Relaxed surfaces of CaCu (Cmcm)

Miller indices refer to the conventional cell with roughly a = 4.0 Å, b = 10.8 Å, c = 4.3 Å. A slab's termination, or an adsorbate's site, needn't be the most stable one. Unless it was free, the lattice is the bulk crystal's, which may come from another functional.

A (010) slab (6 Ca and 6 Cu atoms), relaxed in r2SCAN:
12
Lattice="4.1606 0 0 0 4.2234 0 0 0 28.8079" pbc="T T F"
Ca 0 1.056 7.536
Cu 2.08 3.168 8.471
Cu 2.08 1.056 9.628
Ca 0 3.168 10.562
Ca 2.08 1.056 12.884
Cu 0 3.168 13.791
Cu 0 1.056 15.017
Ca 2.08 3.168 15.924
Ca 0 1.056 18.246
Cu 2.08 3.168 19.18
Cu 2.08 1.056 20.337
Ca 0 3.168 21.272
